Relaxed crystal structures

HgMo2Te4 (P-3m1), relaxed in r2SCAN+rVV10:
{"group": "P-3m1", "cell": {"a": 3.535, "c": 33.74}, "sites": [["Hg", "2d", "1/3", "2/3", 0.0385], ["Mo", "2d", "1/3", "2/3", 0.1845], ["Mo", "2d", "1/3", "2/3", 0.6052], ["Te", "2d", "1/3", "2/3", 0.8688], ["Te", "2d", "1/3", "2/3", 0.7622], ["Te", "2d", "1/3", "2/3", 0.3416], ["Te", "2d", "1/3", "2/3", 0.4481]]}

HgMo2Te4 (P-3m1), relaxed in HSEsol:
{"group": "P-3m1", "cell": {"a": 3.471, "c": 33.974}, "sites": [["Hg", "2d", "1/3", "2/3", 0.0382], ["Mo", "2c", 0, 0, 0.1835], ["Mo", "2d", "1/3", "2/3", 0.6045], ["Te", "2d", "1/3", "2/3", 0.8691], ["Te", "2d", "1/3", "2/3", 0.7639], ["Te", "2d", "1/3", "2/3", 0.3429], ["Te", "2d", "1/3", "2/3", 0.4482]]}

HgMo2Te4 (P-6m2), relaxed in r2SCAN+rVV10:
{"group": "P-6m2", "cell": {"a": 3.534, "c": 34.111}, "sites": [["Hg", "2g", 0, 0, 0.146], ["Mo", "1c", "1/3", "2/3", 0], ["Mo", "2g", 0, 0, 0.292], ["Mo", "1d", "1/3", "2/3", 0.5], ["Te", "2i", "2/3", "1/3", 0.0527], ["Te", "2h", "1/3", "2/3", 0.2392], ["Te", "2h", "1/3", "2/3", 0.3447], ["Te", "2g", 0, 0, 0.4473]]}

In2HfTe4 (P-3m1), relaxed in r2SCAN+rVV10:
{"group": "P-3m1", "cell": {"a": 4.164, "c": 15.663}, "sites": [["Hf", "1a", 0, 0, 0], ["In", "2c", 0, 0, 0.4116], ["Te", "2d", "1/3", "2/3", 0.1061], ["Te", "2d", "1/3", "2/3", 0.6816]]}
